Trigonal Lu3GeS2 from first principles

This crystal was modelled from Sc3GeS2 (P-3m1; itself a constructed crystal) by replacing Sc by Lu.

How was it computed?
The geometry is from r2SCAN (500 eV cutoff) under symmetry constraints. Values from PBEsol follow a separate relaxation.

Computing times, on virtual CPUs of a shared Intel Xeon server
Method | k-points | One run
r2SCAN | 11×11×4 | 70 s on 1 CPU
PBEsol | 11×11×4 | 49 s on 1 CPU
r2SCAN+D3(BJ)-ATM+SOC | 11×11×4 | 1.7 min on 2 CPUs
HSE06 | 9×9×3 | 61 s on 4 CPUs
One run is the wall time to compute the 6-atom cell from scratch, at fixed geometry with those k-points, plus any analysis of its bands, orbitals and charges, which differs between methods.

The formation energy's elemental references include the S8 molecule. The plasma energy is the unscreened one, from the bands' slopes on the Fermi surface, which was sampled on a fine grid of its own, and not on the k-mesh. It is not the plasmon's energy, which is shifted by transitions between bands. Among metals that have been measured, Drude fits to optical data mostly come within 10% of such values for simple and noble metals. They are up to about 40% lower for transition metals and their compounds, and lower still for strongly correlated ones. The mean over directions is a root mean square. The resistivity is only the part that phonons cause in a perfect, ordered crystal, by the Boltzmann equation with harmonic phonons and no thermal expansion. In tests, half of 74 compounds measured 1.1 to 2 times r2SCAN's value, or 1.2 to 2.1 times PBEsol's, in part from their defects. A quarter measured more, carbides often several times as much, and a few about a third less than was computed. The mean over directions is the inverse of the mean conductivity, and is near a polycrystal's value.

Where are the atoms?
The crystal is trigonal (P-3m1). Its primitive cell in JSON:
{"lattice_angstrom": [[3.9227, 0.0, 0.0], [-1.9613, 3.3972, 0.0], [0.0, 0.0, 9.4613]], "species": ["S", "S", "Lu", "Lu", "Lu", "Ge"], "fractional": [[0.3333, 0.6667, 0.8412], [0.6667, 0.3333, 0.1588], [0.0, 0.0, 0.0], [0.3333, 0.6667, 0.3366], [0.6667, 0.3333, 0.6634], [0.0, 0.0, 0.5]]}

What is known of its stability?
At 0 K, r2SCAN finds no imaginary vibration in a supercell of 192 atoms.

What does the calculation predict?
Property | Method and value
Formation energy (eV/atom) | r2SCAN gives −1.756, PBEsol gives −1.600
Volume per atom (Å³) | r2SCAN gives 21.01, PBEsol gives 20.19
Resistivity from phonons at 300 K (mean over directions), in μΩ cm | r2SCAN gives 31.8, PBEsol gives 34.3
Drude plasma energy (mean over directions), in eV | r2SCAN gives 4.11, PBEsol gives 4.01

It has no band gap in r2SCAN, and the states at the Fermi level are mainly Lu d. It has none in HSE06 either.